Relaxed surfaces of ZrInAl (I41/amd)

Miller indices refer to the conventional cell with roughly a = 4.2 Å, c = 25.9 Å. A slab's termination, or an adsorbate's site, needn't be the most stable one. Unless it was free, the lattice is the bulk crystal's, which may come from another functional.

A (116) slab (20 Al, 20 In and 20 Zr atoms), relaxed in PBEsol:
60
Lattice="6.0066 0 0 0 15.7828 0 0 0 25.124" pbc="T T F"
In 0.664 0.555 7.386
In 2.341 3.242 7.383
In 5.343 8.446 7.386
In 3.666 11.133 7.383
Al 3.804 5.812 7.508
Al 2.203 13.703 7.508
Al 0.869 5.775 7.553
Al 5.138 13.666 7.553
Zr 3.678 0.437 7.682
Zr 2.329 8.329 7.682
Zr 5.306 3.34 7.862
Zr 0.7 11.232 7.862
Zr 5.291 6.585 9.993
Zr 0.715 14.476 9.993
In 5.286 1.463 10.096
Al 0.804 4.135 10.072
Al 3.735 4.135 10.071
In 2.291 6.734 10.106
In 0.721 9.354 10.096
Al 2.271 12.027 10.071
Al 5.203 12.026 10.072
In 3.716 14.625 10.106
Zr 2.251 1.665 10.203
Zr 3.756 9.556 10.203
Zr 2.263 4.866 12.45
Zr 3.743 12.757 12.45
Al 3.775 2.413 12.55
Al 2.232 10.304 12.55
Al 0.772 2.402 12.574
In 5.266 5.037 12.554
In 3.744 7.669 12.57
Al 5.235 10.293 12.574
In 0.741 12.928 12.554
In 2.262 15.561 12.57
Zr 0.74 7.84 12.674
Zr 5.267 15.732 12.674
Zr 5.254 3.15 14.921
Zr 0.752 11.041 14.921
In 2.283 3.352 15.028
In 0.713 5.972 15.018
In 3.724 11.243 15.028
In 5.294 13.864 15.018
Al 0.732 0.679 15.053
Al 3.807 0.68 15.052
Zr 3.719 6.121 15.131
Al 2.199 8.571 15.052
Al 5.275 8.571 15.053
Zr 2.288 14.013 15.131
Zr 2.303 1.474 17.262
Zr 3.703 9.366 17.262
Zr 0.674 4.377 17.442
Zr 5.332 12.269 17.442
Al 2.135 6.931 17.571
Al 5.206 6.894 17.616
Al 0.801 14.786 17.616
Al 3.872 14.823 17.571
In 5.344 1.573 17.741
In 3.667 4.26 17.738
In 0.663 9.464 17.741
In 2.339 12.151 17.738

A (001) slab (4 Al, 4 In and 4 Zr atoms), relaxed in PBEsol:
12
Lattice="4.2473 0 0 0 4.2473 0 0 0 25.8287" pbc="T T F"
In 0 1.062 7.401
Zr 2.124 3.185 7.804
Al 2.124 1.062 9.654
Al 0 3.185 9.655
Zr 2.124 3.185 11.609
In 0 1.062 11.834
In 0 3.185 13.995
Zr 2.124 1.062 14.219
Al 0 1.062 16.173
Al 2.124 3.185 16.175
Zr 2.124 1.062 18.025
In 0 3.185 18.428

A (101) slab (12 Al, 12 In and 12 Zr atoms), relaxed in PBEsol:
36
Lattice="4.2473 0 0 -2.1237 13.1311 0 0 0 27.2298" pbc="T T F"
In 1.062 1.198 7.582
Al 3.186 3.234 7.977
In 1.062 5.38 8.007
Zr -1.062 7.553 8.653
Al 1.062 9.558 8.834
Zr -1.062 11.522 9.154
Zr 3.186 0.904 9.684
Al 1.062 2.908 9.94
Zr 3.186 4.826 10.34
In 1.062 7.107 10.63
Al -1.062 9.27 10.944
In 1.062 11.353 11.281
In 1.062 0.363 11.697
Al 3.186 2.512 12.049
In 1.062 4.645 12.42
Zr -1.062 7.013 12.762
Al 1.062 8.918 13.055
Zr -1.062 10.827 13.395
Zr 3.186 0.244 13.834
Al 1.062 2.153 14.175
Zr 3.186 4.058 14.468
In 1.062 6.425 14.81
Al -1.062 8.559 15.181
In 1.062 10.707 15.533
In -1.062 12.849 15.949
Al 3.186 1.801 16.285
In 1.062 3.963 16.6
Zr 3.185 6.244 16.89
Al 1.062 8.162 17.29
Zr -1.062 10.166 17.546
Zr 1.062 12.68 18.076
Al 1.062 1.512 18.396
Zr 3.185 3.518 18.577
In 1.062 5.691 19.223
Al -1.063 7.836 19.253
In 1.062 9.872 19.648

A (217) slab (28 Al, 28 In and 28 Zr atoms), relaxed in PBEsol:
84
Lattice="9.4973 0 0 0.9497 14.5641 0 0 0 26.7031" pbc="T T F"
In 3.901 12.926 7.578
In 7.678 8.203 7.746
Al 5.79 10.685 7.868
Al 1.954 3.641 8.155
Zr 9.512 5.817 8.202
Zr 3.664 1.312 8.283
Al 8.637 11.064 8.443
In 2.913 6.336 8.507
Zr 6.644 13.249 8.559
Zr 0.952 8.773 8.701
In 6.618 1.632 8.78
Al 4.676 4 8.797
In 9.577 13.844 8.99
Al 1.925 11.456 9.164
In 3.831 9.115 9.333
Al 7.516 4.356 9.566
Zr 5.727 6.584 9.727
Zr 9.469 2.209 9.771
Al 4.752 11.883 10.24
Zr 2.843 14.061 10.157
Zr 6.679 9.722 10.345
In 8.52 7.186 10.528
Al 0.973 4.816 10.617
In 2.813 2.492 10.775
In 4.769 0.159 10.901
Al 7.63 12.343 11.015
In 9.515 9.985 11.18
Al 3.796 5.262 11.374
Zr 1.912 7.424 11.386
Zr 5.689 3.094 11.467
Zr 7.598 0.377 11.807
Al 0.948 12.767 11.823
Zr 2.851 10.592 11.925
In 4.73 8.058 12.135
Al 6.639 5.677 12.297
In 8.533 3.353 12.401
In 0.936 1.002 12.594
Al 3.782 13.195 12.737
In 5.693 10.845 12.892
Al 9.495 6.127 13.143
Zr 7.578 8.286 13.125
Zr 1.907 3.972 13.198
Zr 3.791 1.231 13.505
Zr 8.567 11.481 13.578
Al 6.651 13.64 13.56
In 0.955 8.921 13.811
Al 2.866 6.571 13.967
In 4.763 4.2 14.109
In 6.663 1.849 14.302
Al 9.507 14.089 14.406
In 1.918 11.709 14.568
Zr 3.797 9.174 14.778
Zr 7.598 4.825 14.897
Al 5.7 6.999 14.88
Zr 9.507 2.108 15.236
Zr 4.736 12.342 15.317
Al 2.852 14.505 15.329
In 6.631 9.781 15.523
Al 8.515 7.423 15.688
In 0.929 5.043 15.802
In 2.885 2.71 15.928
Al 4.725 0.386 16.087
In 7.625 12.581 16.175
Zr 9.466 10.045 16.358
Zr 3.805 5.705 16.546
Al 1.896 7.883 16.463
Zr 5.727 2.994 16.932
Zr 0.921 13.182 16.977
Al 7.679 0.846 17.137
In 2.817 10.652 17.37
Al 4.724 8.311 17.539
In 6.568 5.922 17.713
Al 1.022 1.202 17.906
In 8.577 3.57 17.923
Zr 5.697 10.994 18.002
Zr 9.501 6.517 18.144
In 3.735 13.431 18.196
Al 7.509 8.702 18.26
Zr 2.034 3.89 18.42
Al 3.744 1.562 18.548
Zr 6.634 13.95 18.501
Al 0.858 9.081 18.835
In 8.468 11.564 18.957
In 2.747 6.84 19.125

A (118) slab (20 Al, 20 In and 20 Zr atoms), relaxed in PBEsol:
60
Lattice="6.0066 0 0 3.0033 17.6702 0 0 0 25.6657" pbc="T T F"
In 5.309 15.738 7.377
Al 0.836 0.543 7.819
Al 3.804 0.547 7.787
Zr 8.321 15.803 7.786
In 5.333 3.144 8.042
Zr 2.316 2.993 8.314
In 3.668 5.766 8.425
Zr 6.708 5.798 8.916
Al 5.151 8.235 8.914
Al 2.206 8.282 8.881
In 6.663 10.87 9.071
Zr 3.695 10.728 9.344
In 2.312 13.446 9.504
Zr 5.284 13.68 9.795
Al 3.817 16.135 10.066
Al 6.772 16.121 10.058
Zr 5.301 0.91 10.346
In 2.296 1.042 10.467
In 0.731 3.642 10.87
Zr 3.767 3.826 10.988
Al 2.265 6.275 11.23
Al 5.206 6.285 11.221
Zr 6.724 8.715 11.461
In 3.72 8.83 11.55
In 5.284 11.463 11.842
Zr 2.253 11.614 11.983
Al 3.744 14.066 12.218
Al 6.788 14.069 12.201
Zr 5.267 16.511 12.484
In 8.272 16.683 12.64
In 3.741 1.616 13.026
Zr 0.74 1.789 13.182
Al 2.263 4.233 13.448
Al 5.225 4.231 13.465
Zr 3.754 6.686 13.683
In 6.729 6.836 13.823
In 2.286 9.469 14.115
Zr 5.289 9.584 14.205
Al 3.742 12.025 14.435
Al 6.807 12.015 14.445
Zr 8.246 14.474 14.678
In 5.275 14.657 14.795
In 3.711 17.257 15.198
Zr 6.712 17.389 15.32
Al 2.19 2.164 15.599
Al 5.241 2.178 15.608
Zr 6.729 4.619 15.871
In 3.695 4.854 16.162
Zr 2.312 7.572 16.321
In 5.35 7.429 16.594
Zr 5.305 12.501 16.75
Al 3.8 10.017 16.785
Al 6.862 10.064 16.752
In 2.339 12.534 17.24
Zr 3.691 15.307 17.351
In 6.681 15.155 17.624
Al 2.168 0.086 17.847
Al 5.206 0.082 17.879
Zr 3.692 2.496 17.88
In 0.698 2.562 18.289

A (114) slab (32 Al, 32 In and 32 Zr atoms), relaxed in PBEsol:
96
Lattice="6.0066 0 0 0 28.5655 0 0 0 25.9023" pbc="T T F"
In 0.676 0.542 7.658
Al 2.182 2.959 7.702
Al 5.209 3.013 7.716
In 3.695 14.915 7.821
Zr 3.721 0.657 8.207
In 5.267 12.282 8.233
Zr 0.733 14.957 8.159
In 2.346 26.489 8.163
Zr 2.259 12.243 8.53
Zr 5.331 26.48 8.517
Al 0.829 9.728 8.826
Al 3.755 9.771 8.783
Al 0.804 24 8.781
Al 3.875 23.97 8.829
In 2.324 7.228 9.032
In 5.355 21.47 9.06
In 0.699 4.715 9.418
Zr 5.259 7.423 9.549
In 3.687 18.902 9.521
Zr 2.303 21.649 9.534
Zr 3.704 4.395 9.727
Zr 0.698 18.723 9.751
Al 2.247 16.308 10.127
Al 5.181 16.306 10.071
Al 2.224 1.951 10.244
Al 5.257 1.947 10.25
In 0.704 13.65 10.743
Zr 3.742 13.866 10.787
In 3.742 27.901 10.768
Zr 0.766 28.123 10.769
Zr 5.278 10.898 11.105
Zr 2.288 25.189 11.094
In 2.266 11.076 11.202
In 5.295 25.342 11.193
Al 0.794 8.527 11.592
Al 3.694 8.529 11.608
Al 0.739 22.803 11.591
Al 3.818 22.801 11.586
In 5.237 5.905 12.027
Zr 2.218 6.106 12.04
In 2.292 20.171 12.039
Zr 5.275 20.388 12.072
Zr 0.723 3.155 12.346
Zr 3.74 17.423 12.332
In 3.73 3.301 12.473
In 0.732 17.584 12.454
Al 2.213 15.025 12.925
Al 5.242 15.021 12.941
Al 2.213 0.715 12.978
Al 5.242 0.719 12.961
In 3.73 12.44 13.429
In 0.732 26.722 13.449
Zr 0.723 12.585 13.556
Zr 3.74 26.883 13.57
Zr 5.275 23.917 13.83
Zr 2.218 9.635 13.862
In 5.237 9.835 13.876
In 2.292 24.135 13.864
Al 0.794 7.214 14.31
Al 3.694 7.211 14.294
Al 0.739 21.503 14.311
Al 3.818 21.505 14.316
In 2.266 4.665 14.7
In 5.295 18.964 14.71
Zr 5.278 4.843 14.798
Zr 2.288 19.117 14.808
Zr 3.742 1.874 15.116
Zr 0.766 16.183 15.133
In 3.742 16.405 15.134
In 0.704 2.091 15.16
Al 2.224 13.79 15.658
Al 5.257 13.794 15.652
Al 2.247 27.998 15.775
Al 5.181 28 15.832
Zr 3.704 11.345 16.175
Zr 0.698 25.583 16.151
Zr 5.259 8.318 16.354
Zr 2.303 22.657 16.368
In 3.687 25.404 16.382
In 0.699 11.025 16.485
In 5.355 22.836 16.843
In 2.324 8.513 16.87
Al 0.829 6.013 17.076
Al 3.755 5.969 17.12
Al 0.804 20.306 17.122
Al 3.875 20.336 17.073
Zr 2.259 3.498 17.373
Zr 5.331 17.826 17.386
Zr 0.733 0.783 17.744
In 5.267 3.458 17.669
Zr 3.721 15.083 17.696
In 2.346 17.817 17.74
In 3.695 0.825 18.081
Al 5.209 12.727 18.187
Al 2.182 12.782 18.2
In 0.676 15.198 18.245

A (318) slab (36 Al, 36 In and 36 Zr atoms), relaxed in PBEsol:
108
Lattice="13.4312 0 0 4.0294 14.0278 0 0 0 25.9712" pbc="T T F"
In 7.119 12.659 7.602
Al 16.039 10.444 7.828
Zr 13.903 12.338 7.782
In 11.176 8.053 7.901
Al 9.055 10.488 7.944
In 6.384 5.851 7.955
Zr 4.384 8.178 8.086
In 10.363 1.321 8.324
Al 8.363 3.785 8.432
Zr 13.031 5.746 8.373
Al 1.698 3.724 8.459
Zr 3.544 1.51 8.612
In 16.597 13.183 8.622
Al 5.157 10.891 8.815
Al 11.704 10.876 8.79
Zr 9.692 13.024 8.943
In 7.101 8.663 9.016
Zr 13.852 8.929 9.076
In 2.296 6.423 9.19
In 6.368 1.955 9.448
Al 11.005 4.075 9.372
Al 4.323 4.196 9.365
Zr 9.111 6.266 9.472
Zr 13.077 2.05 9.677
In 12.427 13.705 9.9
Zr 5.72 13.472 10.117
Al 7.715 11.408 10.258
Al 14.514 11.433 10.258
Zr 9.743 9.349 10.403
In 3.031 9.149 10.453
In 11.749 6.924 10.644
Al 7.037 4.679 10.734
Zr 5.031 6.733 10.688
Al 13.75 4.635 10.844
Zr 9.036 2.596 10.926
In 2.297 2.414 11.072
In 4.362 0.194 11.292
Zr 15.116 14.01 11.307
Al 3.702 11.929 11.419
Al 10.424 11.933 11.427
In 12.449 9.687 11.617
Zr 5.725 9.869 11.595
In 7.718 7.437 11.827
Al 2.988 5.156 11.967
Zr 14.422 7.216 11.956
Zr 5.037 3.126 12.115
Al 9.742 5.165 12.051
In 11.739 2.927 12.229
Zr 7.074 0.485 12.478
In 0.341 0.672 12.509
Al 13.105 12.463 12.641
Al 6.374 12.452 12.719
Zr 15.111 10.389 12.816
In 8.401 10.213 12.901
In 3.688 7.93 13.071
Zr 10.408 7.754 13.156
Al 5.714 5.691 13.252
Al 12.414 5.68 13.33
In 7.718 3.443 13.462
Zr 14.416 3.63 13.493
In 9.751 1.188 13.742
Zr 3.021 0.99 13.856
Al 15.777 12.978 13.921
Zr 11.098 10.927 14.015
Al 9.1 12.987 14.004
In 4.37 10.706 14.144
Zr 6.363 8.274 14.376
In 13.071 8.456 14.354
Al 15.095 6.21 14.544
Al 8.386 6.214 14.552
In 3.697 3.921 14.679
Zr 10.404 4.133 14.664
In 5.762 1.701 14.899
Zr 12.454 1.519 15.045
Al 11.77 13.508 15.127
Al 5.051 13.464 15.237
In 13.771 11.219 15.327
Zr 7.057 11.41 15.284
In 9.057 8.994 15.518
Zr 15.776 8.795 15.569
Al 4.373 6.735 15.713
Al 11.005 6.71 15.713
Zr 6.368 4.671 15.854
In 13.092 4.438 16.071
Zr 8.413 2.065 16.294
In 1.691 2.161 16.523
Zr 16.408 11.877 16.5
Al 10.485 0.04 16.599
Al 7.765 13.947 16.606
In 9.792 11.72 16.781
Zr 11.667 9.214 16.895
Zr 2.396 5.119 17.028
In 4.987 9.481 16.955
Al 6.931 7.252 17.156
Al 13.816 7.267 17.181
In 8.923 4.96 17.349
Zr 4.514 2.605 17.359
Al 13.127 0.331 17.539
Al 6.36 0.391 17.512
In 11.127 2.795 17.647
Zr 12.489 12.397 17.598
Zr 7.704 9.965 17.885
Al 3.033 7.655 18.027
In 5.704 12.292 18.016
Al 9.48 7.699 18.143
In 14.343 10.09 18.07
Zr 11.616 5.805 18.19
In 4.969 5.484 18.369

A (219) slab (28 Al, 28 In and 28 Zr atoms), relaxed in PBEsol:
84
Lattice="9.4973 0 0 -2.8492 15.5235 0 0 0 25.6987" pbc="T T F"
In 8.623 0.927 7.523
Al 6.866 11.477 7.585
Zr 7.749 5.938 7.831
In -1.042 8.977 7.793
Al 0.215 3.886 7.939
In 1.1 6.679 8.112
Zr -1.893 14.097 8.102
Al 0.034 11.88 8.24
Zr 1.94 1.602 8.368
In 1.014 14.681 8.385
Al 2.9 4.36 8.627
Zr 1.804 9.628 8.74
In 4.841 2.041 8.886
Al 2.772 12.399 8.93
In 4.737 10.004 9.126
Zr 3.741 7.074 9.345
Al 5.625 4.891 9.385
Zr 3.801 15.084 9.559
Zr 7.631 2.838 9.716
Al 5.616 12.876 9.69
In 6.634 7.736 9.835
In -0.025 0.223 10.317
Al -0.863 5.415 10.336
Zr -1.943 10.717 10.265
In 0.976 3.073 10.702
Al -0.918 13.413 10.672
Zr -0.002 8.067 10.792
Al 1.885 5.907 11.1
In 0.931 11.108 11.089
Zr 2.858 0.562 11.166
Zr 3.811 3.762 11.411
Al 1.903 13.931 11.38
In 2.848 8.812 11.531
Zr 3.808 11.778 11.661
In 5.692 1.297 11.783
Al 4.739 6.434 11.892
In 6.655 4.146 12.219
Al 4.736 14.461 12.225
Zr 5.694 9.119 12.328
In 6.621 12.168 12.622
Zr 8.536 1.629 12.74
Al 7.596 6.978 12.651
Zr 0.012 4.811 12.959
Al -1.898 14.985 13.048
In -0.923 9.795 13.077
Zr 0.004 12.845 13.37
In 1.893 2.294 13.48
Al 0.963 7.503 13.473
Al 3.808 0.006 13.806
In 2.856 5.143 13.915
Zr 1.891 10.186 14.038
In 2.851 13.151 14.168
Zr 4.736 2.679 14.288
Al 3.795 8.033 14.319
Zr 5.69 5.878 14.533
Al 6.662 0.533 14.599
In 4.768 10.856 14.61
Zr 5.7 13.897 14.907
In 7.571 3.367 14.996
Al 6.616 8.551 15.026
Al -0.087 1.025 15.363
In -0.925 6.217 15.382
Zr -1.856 11.247 15.433
In -0.935 14.228 15.864
Zr 0.916 3.602 15.983
Al 0.082 9.088 16.009
Zr 1.897 6.88 16.139
Al 2.922 1.549 16.314
Zr 1.958 14.889 16.354
In 0.962 11.959 16.573
In 3.707 4.399 16.812
Al 2.926 9.565 16.769
Zr 3.894 12.336 16.959
Al 5.648 2.08 17.072
Zr 6.608 4.838 17.331
In 4.685 7.283 17.313
Al 5.664 10.084 17.459
Zr 7.591 7.867 17.597
In 4.598 15.285 17.587
Al 8.333 2.554 17.759
Zr 0.798 0.502 17.867
In 6.741 12.987 17.906
Al -1.167 10.486 18.113
In -0.075 5.513 18.176
